Relaxed structures from a DFT study of these cases:
- an O vacancy near the interface of amorphous Al2O3 on amorphous In3GaZn2O8
- an O vacancy with added NH near the interface of amorphous Al2O3 on amorphous In3GaZn2O8

They can include metastable forms and reference structures, such as a clean host or a free molecule. Learned potentials proposed many of the starting structures, and made any amorphous part.

A periodic cell (Al52Ga10HIn30NO157Zn20), relaxed in r2SCAN:
271
Lattice="11 0 0 0 11 0 0 0 26.1985" pbc="T T T"
O 7.539 9.479 0.249
O 0.328 10.07 0.208
In 8.24 3.529 0.398
In 2.555 3.752 0.641
O 5.547 7.172 0.631
Zn 6.93 0.242 0.807
Zn 3.593 0.343 0.769
O 9.222 5.19 1.019
Ga 5.733 5.282 1.048
In 3.467 7.46 1.098
In 9.394 9.106 1.076
O 5.977 3.2 1.154
O 1.312 7.736 1.156
O 3.855 5.223 1.42
In 0.089 6.032 1.413
Zn 0.048 2.427 1.62
O 9.181 2.247 1.714
O 3.272 9.679 1.738
O 3.297 2.038 1.917
Zn 1.336 9.713 1.954
O 1.039 3.986 2.265
O 5.855 0.113 2.437
O 9.446 7.498 2.417
O 0.865 0.796 2.561
O 8.86 10.516 2.58
Zn 8.461 5.73 2.727
In 5.34 2.125 2.795
O 6.525 5.635 2.764
O 3.933 7.268 3.163
Zn 4.131 5.188 3.42
Ga 10.334 0.096 3.507
Ga 2.344 1.537 3.472
Zn 8.874 2.727 3.54
O 0.571 6.513 3.62
O 0.253 9.442 3.638
In 4.29 9.455 3.566
O 7.166 1.966 3.948
O 9.444 4.504 4.021
Ga 10.198 7.739 4.128
O 4.715 3.524 4.215
O 6.156 8.922 4.216
In 7.274 10.697 4.154
O 3.545 0.362 4.283
In 0.653 4.438 4.316
Zn 2.314 7.122 4.289
O 10.045 1.497 4.616
In 6.425 6.885 4.579
O 2.662 5.289 4.826
O 1.774 2.577 4.885
O 8.547 7.128 5.024
O 2.957 8.709 5.232
Zn 1.192 9.488 5.376
In 6.327 2.87 5.639
O 8.845 10.154 5.588
O 6.863 4.985 5.69
O 10.854 8.097 5.91
Zn 4.324 0.489 6.047
O 6.354 0.483 5.998
In 8.967 4.99 6.071
In 3.16 3.88 6.183
O 0.115 4.838 6.313
O 5.173 6.92 6.276
In 9.17 1.032 6.487
Zn 1.184 1.587 6.521
O 4.527 2.362 6.618
O 8.147 2.943 6.76
In 8.881 8.405 6.863
O 1.192 10.652 6.864
Zn 0.393 6.562 7.073
In 3.887 8.233 7.127
Zn 5.881 5.47 7.328
O 10.63 1.954 7.543
O 4.311 10.286 7.617
O 2.133 2.84 7.729
O 9.366 6.423 7.669
O 1.784 7.751 7.883
O 7.171 8.743 8.015
In 6.437 10.757 8.021
O 4.183 4.711 8.071
Ga 0.916 9.459 8.209
O 8.367 0.539 8.4
In 4.009 2.54 8.699
O 10.166 9.14 8.801
O 5.966 1.702 8.932
In 7.808 2.769 8.863
O 6.839 4.824 8.934
In 0.402 3.024 9.099
O 4.381 7.996 9.227
Zn 8.655 5.591 9.274
O 9.472 3.85 9.718
Zn 2.254 7.499 9.837
O 1.79 9.657 9.832
In 3.92 10.093 9.829
In 6.559 8.123 9.921
O 3.25 1.079 9.995
In 4.801 5.229 10.047
In 9.288 0.063 10.182
O 6.04 10.159 10.259
O 10.852 1.363 10.418
O 1.84 3.74 10.404
O 8.496 7.175 10.447
Ga 10.146 8.036 10.359
O 0.518 6.889 10.64
Zn 1.491 0.434 10.686
O 4.642 3.264 10.704
O 7.983 1.676 10.889
Zn 5.997 1.759 10.945
O 3.193 6.314 11.062
O 6.013 6.481 11.204
O 9.857 9.507 11.529
Ga 3.011 2.736 11.553
In 9.321 2.914 11.867
In 1.439 5.3 11.893
O 3.681 9.486 11.953
Zn 7.873 6.332 12.205
O 2.128 1.284 12.331
In 4.478 7.452 12.334
O 10.889 3.993 12.509
Zn 5.516 10.338 12.464
O 5.311 1.207 12.648
O 7.988 4.468 12.661
O 6.202 8.605 12.739
O 2.979 4.09 12.81
O 10.065 1.386 13.333
Ga 9.919 8.944 13.313
O 8.654 7.589 13.505
Ga 0.882 1.442 13.638
In 2.458 9.46 13.646
O 0.615 8.354 13.74
O 3.372 7.538 14.013
O 0.981 5.633 14.078
Ga 6.004 1.675 14.265
Al 0.001 4.191 14.265
O 5.603 3.672 14.392
Al 7.847 4.121 14.388
O 7.718 2.316 14.482
Zn 3.687 4.335 14.469
In 7.134 8.649 14.592
O 1.325 10.931 14.588
O 6.381 10.656 14.713
O 1.042 2.854 14.788
O 9.385 9.913 14.827
Al 0.741 7.077 14.979
In 9.229 1.074 15.275
H 5.785 3.731 15.348
N 9.501 4.335 15.285
O 7.256 5.617 15.379
O 3.092 9.399 15.723
O 4.046 5.778 15.876
O 10.193 7.267 15.883
Al 3.633 7.65 15.852
O 5.624 7.716 15.919
Al 8.966 5.956 16.023
O 5.28 1.559 16.056
O 3.045 3.54 16.313
O 1.922 6.921 16.254
Al 9.758 8.968 16.33
Al 1.849 10.527 16.281
Al 6.2 0.08 16.423
Al 5.756 5.907 16.385
Al 1.263 2.63 16.58
O 8.056 8.491 16.627
Al 2.379 5.223 16.716
O 10.462 2.013 16.78
O 7.902 0.372 16.862
O 2.143 1.138 16.886
O 0.289 9.74 16.932
Al 4.514 2.838 17.038
O 0.715 4.347 17.038
Al 9.764 3.657 17.181
O 5.719 4.178 17.169
O 5.497 9.835 17.425
Al 6.525 8.276 17.505
O 8.869 5.253 17.674
O 8.023 2.918 17.761
O 3.856 7.752 17.871
O 6.561 6.428 17.968
Al 7.247 4.474 18.105
O 2.588 10.253 18.236
Al 7.924 1.289 18.369
Al 4.078 9.4 18.363
O 4.175 2.065 18.54
O 2.566 5.322 18.467
Al 2.524 1.126 18.748
Al 0.819 9.643 18.671
O 1.442 2.597 18.761
Al 1.075 4.402 19.04
Al 2.687 6.986 18.956
O 10.206 3.541 19.089
O 6.451 0.653 19.158
O 1.31 8.034 19.171
O 6.806 8.564 19.261
O 10.127 9.137 19.267
O 9.306 0.941 19.406
O 0.043 5.807 19.433
O 0.78 0.249 19.523
Al 10.863 1.905 19.467
Al 7.182 6.827 19.703
Al 9.417 5.069 19.844
O 7.43 4.765 19.865
Al 10.63 7.476 19.904
Al 5.052 1.571 20.017
O 8.895 6.84 20.026
O 4.511 9.389 20.152
Al 6.356 10.025 20.291
Al 9.449 10.396 20.265
O 3.306 0.898 20.451
O 3.401 6.827 20.561
O 1.808 4.343 20.886
O 5.9 6.43 20.887
O 5.886 2.861 20.998
O 7.943 10.246 21.075
O 0.42 1.942 21.229
Al 6.11 4.669 21.316
Al 4.8 7.801 21.308
Al 0.935 0.234 21.43
O 5.548 0.391 21.394
O 2.033 9.843 21.542
Al 3.756 10.486 21.505
O 9.796 4.67 21.568
Al 2.907 5.524 21.632
O 0.102 7.474 21.621
O 10.393 10.447 21.729
O 6.138 8.819 21.988
Al 1.337 3.126 22.067
O 4.328 4.609 22.209
Al 6.49 1.703 22.321
Al 1.657 8.181 22.382
Al 0.06 5.781 22.473
O 3.591 8.316 22.59
O 8.15 2.312 22.69
Al 7.526 9.606 22.663
O 7.151 4.874 22.828
O 1.841 6.33 22.788
Al 8.803 4.131 22.943
O 2.723 2.449 23.01
O 0.581 4.066 23.309
O 3.946 10.939 23.307
O 0.982 0.45 23.429
Al 10.427 10.034 23.423
Al 4.112 3.426 23.511
O 8.951 8.93 23.476
O 6.992 0.106 23.573
O 5.554 2.407 23.697
O 9.766 5.902 23.731
Al 2.614 0.891 23.878
O 0.71 8.832 23.862
O 4.963 6.452 24.095
Al 6.513 5.774 24.231
Al 4.099 7.921 24.214
Al 8.532 1.543 24.265
Al 9.208 7.395 24.402
Al 5.378 10.813 24.356
O 9.805 0.343 24.575
O 9.311 3.38 24.596
O 7.513 7.129 24.839
O 5.337 9.111 24.834
Al 0.044 3.86 24.951
O 3.978 3.402 25.3
Al 0.502 0.616 25.363
O 2.773 8.047 25.35
O 2.321 0.631 25.558
Al 5.658 2.596 25.593
O 6.56 4.619 25.579
Al 0.979 8.412 25.618
O 7.436 1.798 25.656
O 5.163 0.773 25.841
O 10.227 7.762 25.795
Al 6.508 8.22 25.828
O 0.431 2.343 25.858
O 0.993 4.961 25.959

A periodic cell (Al52Ga10HIn30NO157Zn20), relaxed in r2SCAN:
271
Lattice="11 0 0 0 11 0 0 0 26.1985" pbc="T T T"
O 7.535 9.477 0.245
O 0.32 10.065 0.206
In 8.228 3.53 0.404
In 2.55 3.756 0.648
O 5.533 7.169 0.612
Zn 6.926 0.241 0.808
Zn 3.58 0.347 0.773
O 9.213 5.194 1.013
Ga 5.727 5.284 1.049
In 3.458 7.463 1.101
In 9.388 9.1 1.081
O 5.97 3.203 1.153
O 1.305 7.734 1.151
O 3.85 5.226 1.42
In 0.085 6.027 1.423
Zn 0.042 2.425 1.629
O 9.174 2.249 1.712
O 3.268 9.68 1.739
O 3.291 2.042 1.915
Zn 1.332 9.71 1.958
O 1.032 3.99 2.264
O 5.855 0.116 2.434
O 9.454 7.493 2.42
O 0.864 0.794 2.559
O 8.863 10.513 2.578
Zn 8.46 5.73 2.731
In 5.337 2.125 2.799
O 6.523 5.647 2.758
O 3.928 7.273 3.162
Zn 4.14 5.199 3.423
Ga 10.335 0.089 3.513
Ga 2.343 1.537 3.474
Zn 8.874 2.731 3.542
O 0.58 6.516 3.623
O 0.26 9.441 3.645
In 4.287 9.456 3.573
O 7.166 1.969 3.946
O 9.449 4.508 4.021
Ga 10.205 7.738 4.136
O 4.724 3.533 4.208
O 6.163 8.921 4.2
In 7.276 10.699 4.157
O 3.552 0.369 4.28
In 0.661 4.441 4.321
Zn 2.32 7.128 4.309
O 10.049 1.501 4.607
In 6.437 6.893 4.592
O 2.672 5.293 4.829
O 1.78 2.582 4.884
O 8.556 7.135 5.029
O 2.967 8.716 5.243
Zn 1.2 9.49 5.392
In 6.331 2.877 5.639
O 8.855 10.157 5.587
O 6.868 4.996 5.69
O 10.864 8.1 5.916
O 6.354 0.478 5.989
Zn 4.325 0.493 6.053
In 8.977 4.991 6.076
In 3.167 3.893 6.195
O 0.128 4.849 6.311
O 5.186 6.94 6.293
In 9.189 1.04 6.484
Zn 1.202 1.593 6.529
O 4.53 2.37 6.611
O 8.153 2.948 6.75
In 8.895 8.412 6.879
O 1.193 10.66 6.878
Zn 0.408 6.57 7.08
In 3.909 8.254 7.156
Zn 5.892 5.483 7.336
O 10.639 1.998 7.521
O 4.314 10.3 7.622
O 2.148 2.844 7.734
O 9.384 6.426 7.669
O 1.81 7.757 7.888
In 6.453 10.75 8.011
O 4.199 4.718 8.081
O 7.197 8.734 8.054
Ga 0.953 9.468 8.232
O 8.387 0.542 8.385
In 4.025 2.546 8.703
O 10.199 9.145 8.81
O 5.978 1.712 8.903
In 7.814 2.768 8.859
O 6.86 4.813 8.924
In 0.415 3.03 9.104
Zn 8.659 5.601 9.268
O 4.396 8.041 9.28
O 9.478 3.854 9.713
Zn 2.305 7.493 9.837
O 1.828 9.655 9.856
In 3.966 10.116 9.88
O 3.267 1.086 10
In 6.603 8.191 10.011
In 4.854 5.194 10.064
In 9.298 0.063 10.174
O 6.086 10.246 10.208
O 10.871 1.354 10.392
O 1.867 3.74 10.4
Ga 10.187 8.039 10.365
O 8.536 7.181 10.45
O 0.561 6.896 10.643
Zn 1.508 0.439 10.676
O 4.668 3.235 10.716
Zn 5.996 1.607 10.916
O 7.992 1.664 10.875
O 3.231 6.295 11.07
O 6.051 6.461 11.188
O 9.876 9.513 11.53
Ga 3.034 2.738 11.56
In 9.303 2.933 11.844
In 1.46 5.294 11.887
O 3.742 9.543 12.015
Zn 7.916 6.306 12.171
O 2.132 1.285 12.327
In 4.507 7.479 12.291
O 10.905 3.971 12.467
O 6.279 8.589 12.616
O 5.343 1.246 12.696
O 8.023 4.465 12.666
Zn 5.52 10.354 12.792
O 2.954 4.063 12.85
O 10.039 1.388 13.301
Ga 9.926 8.961 13.31
O 8.713 7.555 13.496
Ga 0.864 1.456 13.603
In 2.451 9.465 13.64
O 0.622 8.366 13.746
O 0.937 5.647 14.044
O 3.425 7.551 13.999
Ga 5.903 2.074 14.209
Al 10.954 4.204 14.214
O 5.754 3.911 14.285
Zn 3.915 4.481 14.347
Al 7.681 4.182 14.391
O 7.684 2.352 14.648
In 7.125 8.467 14.56
O 1.304 10.947 14.575
O 6.316 10.401 14.667
O 0.983 2.861 14.767
O 9.404 9.919 14.831
Al 0.732 7.075 14.967
In 9.238 1.066 15.235
N 9.469 4.368 15.264
O 7.272 5.766 15.359
O 3.067 9.4 15.721
Al 3.634 7.658 15.843
O 4.043 5.78 15.868
O 10.207 7.27 15.902
O 5.602 7.7 15.942
O 5.264 1.574 15.954
Al 8.955 5.987 16
O 1.929 6.91 16.226
Al 6.135 0.038 16.265
O 3.032 3.528 16.3
Al 9.751 8.965 16.324
Al 1.815 10.524 16.263
Al 5.754 5.875 16.353
Al 1.299 2.634 16.522
O 8.063 8.465 16.634
Al 2.412 5.214 16.672
O 7.817 0.378 16.801
O 10.43 2.042 16.766
H 7.424 2.658 16.83
O 2.112 1.128 16.883
O 0.273 9.743 16.94
Al 4.532 2.862 16.976
O 0.724 4.35 17.026
Al 9.931 3.768 17.096
O 5.715 4.207 17.201
O 5.484 9.858 17.401
Al 6.515 8.291 17.491
O 8.832 5.188 17.637
O 7.774 2.817 17.73
O 3.858 7.765 17.867
O 6.571 6.422 17.987
Al 7.191 4.571 18.143
O 2.577 10.252 18.245
Al 7.865 1.127 18.382
O 2.583 5.323 18.437
Al 4.078 9.416 18.355
O 4.198 2.045 18.484
Al 2.523 1.132 18.724
Al 0.817 9.632 18.673
O 1.427 2.605 18.768
Al 2.701 6.984 18.943
O 10.098 3.49 19.026
Al 1.139 4.399 19.055
O 1.3 8.003 19.148
O 6.419 0.588 19.203
O 6.801 8.579 19.253
O 10.126 9.109 19.275
O 9.277 0.893 19.373
Al 10.832 1.894 19.425
O 0.035 5.751 19.417
O 0.752 0.246 19.513
Al 7.183 6.867 19.712
Al 9.408 5.02 19.849
O 7.442 4.713 19.883
Al 10.635 7.439 19.884
Al 5.032 1.562 20.005
O 8.898 6.804 19.999
O 4.498 9.381 20.153
Al 6.332 10.009 20.324
Al 9.441 10.361 20.274
O 3.298 0.904 20.426
O 3.399 6.812 20.556
O 1.819 4.335 20.881
O 5.904 6.421 20.876
O 5.871 2.847 20.99
O 7.933 10.237 21.086
O 0.389 1.948 21.206
Al 6.104 4.655 21.318
Al 4.789 7.79 21.309
Al 0.913 0.24 21.418
O 5.516 0.384 21.413
O 2.015 9.848 21.526
Al 3.738 10.491 21.5
O 9.801 4.645 21.567
Al 2.908 5.521 21.642
O 0.102 7.452 21.602
O 10.381 10.442 21.731
O 6.136 8.806 21.977
Al 1.318 3.117 22.059
O 4.326 4.599 22.208
Al 6.472 1.692 22.323
Al 1.646 8.18 22.376
Al 0.056 5.773 22.479
O 3.577 8.318 22.581
O 8.135 2.306 22.688
Al 7.515 9.601 22.678
O 7.145 4.869 22.824
O 1.836 6.326 22.789
Al 8.794 4.123 22.943
O 2.71 2.44 22.996
O 0.58 4.063 23.309
O 3.921 10.93 23.309
O 0.964 0.453 23.418
Al 10.421 10.037 23.427
Al 4.097 3.416 23.509
O 8.946 8.928 23.476
O 6.975 0.101 23.574
O 5.54 2.4 23.695
O 9.752 5.901 23.718
Al 2.594 0.887 23.876
O 0.702 8.828 23.854
O 4.958 6.46 24.059
Al 6.502 5.773 24.226
Al 4.089 7.924 24.209
Al 8.526 1.549 24.268
Al 9.2 7.392 24.403
Al 5.358 10.817 24.356
O 9.793 0.343 24.578
O 9.305 3.377 24.591
O 7.503 7.129 24.832
O 5.331 9.111 24.823
Al 0.039 3.855 24.954
O 3.964 3.4 25.296
O 2.766 8.047 25.345
Al 0.488 0.615 25.374
O 2.305 0.628 25.556
Al 5.647 2.598 25.594
O 6.545 4.619 25.571
Al 0.971 8.409 25.617
O 7.426 1.8 25.654
O 5.15 0.775 25.84
O 10.22 7.76 25.79
Al 6.501 8.222 25.824
O 0.417 2.341 25.861
O 0.985 4.96 25.957

A periodic cell (Al52Ga10HIn30NO157Zn20), relaxed in r2SCAN:
271
Lattice="11 0 0 0 11 0 0 0 26.1985" pbc="T T T"
O 7.537 9.481 0.245
O 0.323 10.068 0.207
In 8.233 3.531 0.402
In 2.554 3.756 0.643
O 5.536 7.172 0.619
Zn 6.926 0.244 0.807
Zn 3.587 0.347 0.772
O 9.217 5.195 1.014
Ga 5.729 5.284 1.049
O 5.972 3.201 1.149
In 3.46 7.464 1.105
In 9.389 9.102 1.084
O 1.306 7.735 1.155
O 3.852 5.226 1.421
In 0.087 6.029 1.421
Zn 0.043 2.43 1.623
O 9.175 2.251 1.715
O 3.268 9.681 1.74
O 3.289 2.042 1.915
Zn 1.332 9.714 1.96
O 1.032 3.995 2.262
O 5.852 0.119 2.432
O 9.449 7.497 2.424
O 0.861 0.801 2.559
O 8.859 10.515 2.583
Zn 8.461 5.73 2.729
In 5.338 2.128 2.797
O 6.524 5.645 2.758
O 3.925 7.271 3.168
Zn 4.132 5.193 3.425
Ga 10.333 0.097 3.509
Ga 2.339 1.544 3.477
Zn 8.869 2.73 3.545
O 0.573 6.521 3.627
O 0.256 9.448 3.649
In 4.28 9.455 3.578
O 7.162 1.968 3.951
O 9.443 4.508 4.022
Ga 10.197 7.743 4.141
O 4.718 3.528 4.207
O 6.157 8.922 4.199
In 7.269 10.702 4.16
O 3.534 0.364 4.283
In 0.654 4.443 4.318
Zn 2.313 7.128 4.31
O 10.042 1.498 4.614
In 6.431 6.892 4.587
O 2.667 5.293 4.831
O 1.769 2.584 4.889
O 8.549 7.137 5.035
O 2.957 8.714 5.25
Zn 1.194 9.498 5.396
In 6.315 2.872 5.646
O 8.832 10.16 5.606
O 6.859 4.994 5.687
O 10.851 8.111 5.923
O 6.333 0.482 5.988
Zn 4.305 0.494 6.054
In 8.968 4.985 6.078
In 3.146 3.898 6.208
O 0.119 4.855 6.306
O 5.194 6.949 6.299
In 9.182 1.044 6.493
Zn 1.181 1.608 6.542
O 4.507 2.37 6.612
O 8.138 2.949 6.757
In 8.874 8.41 6.886
O 1.166 10.669 6.884
Zn 0.394 6.574 7.074
In 3.903 8.246 7.158
Zn 5.891 5.482 7.335
O 10.618 2.026 7.531
O 4.301 10.289 7.615
O 9.372 6.424 7.675
O 2.128 2.855 7.751
O 1.798 7.755 7.891
In 6.441 10.761 8.008
O 4.192 4.723 8.075
O 7.195 8.751 8.086
Ga 0.936 9.469 8.232
O 8.377 0.549 8.395
In 4.01 2.549 8.708
O 10.187 9.145 8.826
O 5.973 1.731 8.893
In 7.812 2.771 8.873
O 6.85 4.818 8.93
In 0.395 3.022 9.141
Zn 8.65 5.599 9.275
O 4.401 8.038 9.294
O 9.457 3.852 9.754
Zn 2.275 7.483 9.832
O 1.812 9.637 9.857
In 3.942 10.103 9.863
O 3.266 1.069 9.98
In 6.592 8.223 10.048
In 4.852 5.191 10.056
In 9.298 0.059 10.177
O 6.05 10.29 10.202
O 10.88 1.324 10.387
O 1.866 3.745 10.411
Ga 10.172 8.042 10.379
O 8.521 7.188 10.457
Zn 1.523 0.433 10.681
O 4.654 3.235 10.721
O 0.539 6.894 10.675
Zn 5.976 1.552 10.9
O 7.979 1.645 10.894
O 3.203 6.282 11.049
O 6.04 6.453 11.199
Ga 3.033 2.761 11.587
O 9.88 9.511 11.553
In 9.239 2.907 11.927
In 1.428 5.287 11.892
O 3.678 9.527 12.022
Zn 7.904 6.302 12.157
O 2.152 1.29 12.321
In 4.476 7.473 12.251
O 10.931 3.87 12.454
O 6.226 8.651 12.529
O 5.28 1.286 12.695
O 8.034 4.505 12.721
Zn 5.41 10.392 12.8
O 2.948 4.1 12.871
O 10.063 1.345 13.329
Ga 9.894 8.957 13.329
O 8.646 7.584 13.483
Ga 0.889 1.384 13.606
In 2.401 9.351 13.653
O 0.55 8.303 13.833
O 3.438 7.48 13.988
O 0.821 5.606 14.072
Ga 5.903 2.105 14.192
Al 0.022 4.061 14.195
O 7.715 2.319 14.417
O 5.768 3.951 14.396
Al 7.688 4.178 14.445
Zn 3.893 4.465 14.394
In 7.049 8.481 14.468
O 1.313 10.874 14.562
O 6.271 10.386 14.666
O 1.06 2.779 14.774
O 9.347 9.895 14.857
Al 0.629 7.001 15.051
In 9.193 1.078 15.245
N 9.486 4.185 15.245
H 9.613 5.198 15.257
O 7.362 5.744 15.476
O 3.075 9.347 15.714
Al 3.628 7.613 15.836
O 5.281 1.583 15.924
O 4.054 5.773 15.918
O 5.628 7.685 15.912
O 10.137 7.24 16.027
O 1.916 6.872 16.221
Al 6.136 0.06 16.264
O 3.059 3.525 16.296
Al 9.784 9.004 16.34
Al 1.853 10.506 16.254
Al 5.771 5.812 16.371
Al 1.288 2.604 16.557
Al 8.55 6.532 16.616
Al 2.389 5.178 16.695
O 8.104 8.34 16.736
O 7.834 0.315 16.785
O 10.46 1.988 16.76
O 2.159 1.11 16.854
O 0.301 9.748 16.934
Al 4.564 2.859 16.968
O 0.705 4.32 17.008
Al 9.799 3.651 17.156
O 5.723 4.203 17.294
O 5.466 9.87 17.39
Al 6.439 8.313 17.498
O 8.04 2.85 17.737
O 8.885 5.193 17.731
O 6.713 6.468 17.9
O 3.897 7.744 17.877
Al 7.265 4.356 18.163
O 2.588 10.245 18.226
Al 7.915 1.21 18.314
O 2.56 5.307 18.449
Al 4.074 9.407 18.367
O 4.227 2.023 18.459
Al 2.563 1.127 18.703
O 1.457 2.577 18.729
Al 0.836 9.64 18.669
Al 2.702 6.967 18.942
Al 1.082 4.379 19.034
O 10.222 3.517 19.083
O 1.327 8.021 19.148
O 6.47 0.621 19.168
O 6.762 8.566 19.247
O 10.138 9.119 19.248
O 9.309 0.893 19.35
Al 10.868 1.874 19.434
O 0.052 5.794 19.419
O 0.779 0.232 19.524
Al 7.185 6.84 19.702
Al 9.429 5.055 19.829
O 7.435 4.754 19.884
Al 10.654 7.465 19.89
Al 5.07 1.567 19.978
O 8.903 6.842 19.971
O 4.5 9.392 20.153
Al 6.35 10.027 20.299
Al 9.453 10.373 20.253
O 3.329 0.911 20.405
O 3.398 6.815 20.553
O 1.809 4.327 20.873
O 5.892 6.427 20.858
O 5.884 2.859 20.977
O 7.948 10.217 21.066
O 0.413 1.935 21.208
Al 6.099 4.665 21.316
Al 4.789 7.799 21.307
Al 0.923 0.229 21.426
O 5.545 0.393 21.387
O 2.041 9.854 21.536
Al 3.757 10.514 21.487
O 9.791 4.681 21.558
Al 2.9 5.515 21.625
O 0.106 7.475 21.607
O 10.388 10.433 21.722
O 6.134 8.811 21.98
Al 1.325 3.117 22.058
O 4.325 4.604 22.2
Al 6.484 1.705 22.312
Al 1.659 8.181 22.382
Al 0.055 5.782 22.472
O 3.58 8.3 22.59
O 8.145 2.315 22.682
Al 7.522 9.601 22.663
O 7.145 4.879 22.821
O 1.832 6.32 22.779
Al 8.799 4.137 22.937
O 2.715 2.443 22.999
O 0.568 4.058 23.3
O 3.942 10.941 23.295
O 0.973 0.449 23.419
Al 10.422 10.032 23.421
Al 4.102 3.423 23.506
O 8.948 8.928 23.474
O 6.984 0.105 23.561
O 5.549 2.41 23.686
O 9.757 5.906 23.721
Al 2.606 0.886 23.873
O 0.708 8.829 23.857
O 4.959 6.448 24.078
Al 6.508 5.774 24.231
Al 4.094 7.916 24.216
Al 8.532 1.553 24.262
Al 5.372 10.814 24.35
Al 9.202 7.395 24.406
O 9.799 0.344 24.568
O 9.305 3.383 24.59
O 7.506 7.131 24.837
O 5.333 9.11 24.824
Al 0.041 3.854 24.949
O 3.971 3.401 25.293
O 2.768 8.044 25.349
Al 0.495 0.613 25.367
O 2.314 0.625 25.552
O 7.431 1.8 25.649
Al 5.653 2.599 25.589
O 6.554 4.619 25.575
Al 0.974 8.411 25.62
O 5.156 0.775 25.832
O 10.221 7.764 25.794
Al 6.503 8.224 25.828
O 0.422 2.339 25.856
O 0.989 4.958 25.953
